Relaxed structures: C2/m Pt3Si(11-1) on P42/mnm TaO2(100)

1 cell of Pt3Si(11-1) on 2 of TaO2(100), with [101] along [001]; the film is strained by +4.1% and +1.5% in the plane and −2.5% along its normal. The learned potential PET-MAD placed the film on the substrate, for up to three pairs of terminations. DFT then relaxed up to 6 Å on each side of the interface, with the rest of the substrate held and the rest of the film rigid, and the same atoms of each slab alone.

The interface (20 O, 18 Pt, 6 Si and 10 Ta atoms), relaxed in r2SCAN+rVV10:
54
Lattice="-5.7068 0 0 -2.8534 -4.948 0 0 0 38.4" pbc="T T F"
O -7.13 -4.563 6.982
O -4.277 -4.563 6.982
Ta -5.702 -0.053 8.218
Ta -2.848 -0.053 8.218
O -4.277 -1.332 8.911
O -1.424 -1.332 8.911
O -5.711 -3.665 9.569
O -2.858 -3.665 9.569
Ta -7.134 -2.494 10.595
Ta -4.281 -2.494 10.595
O -5.711 -1.332 11.564
O -2.858 -1.332 11.564
O -7.136 -3.845 12.015
O -4.283 -3.845 12.015
Ta -2.853 0 13.06
Ta 0 0 13.06
O -1.428 -1.191 13.981
O -4.283 -1.099 14.09
O -5.672 -3.566 14.53
O -2.893 -3.563 14.527
Ta -1.429 -2.458 15.506
Ta -4.279 -2.481 15.569
O -5.753 -1.379 16.402
O -2.808 -1.362 16.384
O -7.158 -3.878 16.987
O -4.285 -3.854 17.032
Ta -5.772 -4.862 18.11
Ta -2.832 -4.904 18.092
O -4.277 -1.246 18.449
O -1.448 -1.267 18.71
Si -1.439 -2.004 20.243
Pt -5.478 -3.721 20.308
Pt -2.675 -4.001 20.402
Pt -3.848 -1.372 21.024
Pt -1.249 -0.62 22.113
Si -6.463 -4.892 22.834
Pt -5.255 -2.794 22.875
Pt -2.409 -3.063 23.041
Pt -5.238 -0.55 24.512
Si -4.007 -3.706 24.72
Pt -2.394 -0.82 24.775
Pt -6.471 -3.1 25.311
Pt -4.021 -2.248 26.526
Pt -8.044 -4.505 27.12
Si -6.472 -1.577 27.063
Pt -5.258 -4.711 27.385
Pt -2.372 -2.232 28.7
Pt -5.244 -2.415 28.975
Si -3.941 -0.32 29.219
Pt -3.524 -4.69 29.625
Pt -6.984 -3.585 30.963
Pt -2.545 -0.929 31.158
Si -3.608 -3.075 31.294
Pt -5.274 -1.513 31.492

The strained slab of C2/m Pt3Si(11-1) alone (18 Pt and 6 Si atoms), relaxed in r2SCAN+rVV10:
24
Lattice="-5.7068 0 0 -2.8534 -4.948 0 0 0 25.6" pbc="T T F"
Pt -5.465 -3.709 7.266
Pt -2.488 -4.246 7.535
Si -1.413 -2.107 7.487
Pt -3.73 -1.578 7.727
Pt -1.432 -0.467 9.163
Si -6.689 -4.803 9.416
Pt -5.362 -2.719 9.754
Pt -2.535 -2.92 10.007
Pt -5.222 -0.456 11.32
Si -4.128 -3.661 11.618
Pt -2.457 -0.756 11.729
Pt -6.583 -3.017 12.185
Pt -4.134 -2.165 13.4
Si -0.878 -1.494 13.936
Pt -8.157 -4.423 13.994
Pt -5.37 -4.628 14.259
Pt -2.485 -2.15 15.573
Pt -5.357 -2.332 15.848
Si -4.054 -0.237 16.093
Pt -3.636 -4.607 16.499
Pt -7.097 -3.503 17.836
Pt -2.657 -0.847 18.032
Si -3.721 -2.992 18.168
Pt -5.387 -1.43 18.366

The interface (20 O, 18 Pt, 6 Si and 10 Ta atoms), relaxed in r2SCAN+rVV10:
54
Lattice="-5.7068 0 0 -2.8534 -4.948 0 0 0 38.4" pbc="T T F"
O -7.13 -4.563 6.943
O -4.277 -4.563 6.943
Ta -5.702 -0.053 8.179
Ta -2.848 -0.053 8.179
O -4.277 -1.332 8.872
O -1.424 -1.332 8.872
O -5.711 -3.665 9.53
O -2.858 -3.665 9.53
Ta -7.134 -2.494 10.556
Ta -4.281 -2.494 10.556
O -5.711 -1.332 11.525
O -2.858 -1.332 11.525
O -7.136 -3.845 11.977
O -4.283 -3.845 11.977
Ta -2.853 0 13.022
Ta 0 0 13.022
O -4.282 -1.191 13.944
O -1.431 -1.099 14.051
O -5.748 -3.563 14.486
O -2.816 -3.568 14.495
Ta -7.133 -2.481 15.53
Ta -4.278 -2.459 15.469
O -5.659 -1.359 16.343
O -2.9 -1.38 16.368
O -7.127 -3.856 16.988
O -4.317 -3.874 16.954
Ta -2.92 -4.873 18.044
Ta -5.693 -4.898 18.078
O -1.431 -1.25 18.4
O -4.298 -1.273 18.673
Pt -2.635 -3.721 20.234
Si -4.307 -2.003 20.215
Pt -5.544 -4.006 20.403
Pt -0.997 -1.375 20.925
Pt -4.165 -0.634 22.113
Si -3.644 -4.821 22.691
Pt -2.375 -2.797 22.761
Pt -5.363 -3.039 23.096
Pt -2.339 -0.569 24.352
Pt -5.2 -0.822 24.825
Si -6.818 -3.674 24.969
Pt -3.503 -3.163 25.115
Pt -1.375 -1.952 26.637
Si -3.765 -1.444 26.786
Pt -5.399 -4.284 26.86
Pt -2.64 -4.579 27.455
Pt -5.055 -2.159 28.594
Pt -2.281 -2.42 29.112
Si -1.043 -0.3 29.341
Pt -6.282 -4.698 29.464
Pt -4.143 -3.499 30.999
Si -6.496 -2.994 31.113
Pt -5.314 -0.861 31.152
Pt -2.387 -1.361 31.533

The strained slab of C2/m Pt3Si(11-1) alone (18 Pt and 6 Si atoms), relaxed in r2SCAN+rVV10:
24
Lattice="-5.7068 0 0 -2.8534 -4.948 0 0 0 25.6" pbc="T T F"
Pt -2.627 -3.653 7.158
Pt -5.394 -4.114 7.523
Si -4.231 -2.006 7.586
Pt -0.867 -1.482 7.677
Pt -4.402 -0.277 9.216
Si -3.939 -4.671 9.326
Pt -2.713 -2.553 9.563
Pt -5.659 -2.819 10.102
Pt -2.31 -0.417 11.224
Pt -5.264 -0.711 11.823
Si -6.928 -3.567 11.892
Pt -3.613 -3.057 12.038
Pt -1.484 -1.845 13.559
Si -3.875 -1.338 13.709
Pt -5.509 -4.177 13.782
Pt -2.75 -4.472 14.378
Pt -5.164 -2.053 15.517
Pt -2.391 -2.313 16.035
Si -1.152 -0.193 16.264
Pt -6.392 -4.591 16.386
Pt -4.253 -3.393 17.921
Si -6.606 -2.887 18.035
Pt -5.423 -0.755 18.075
Pt -2.497 -1.255 18.455
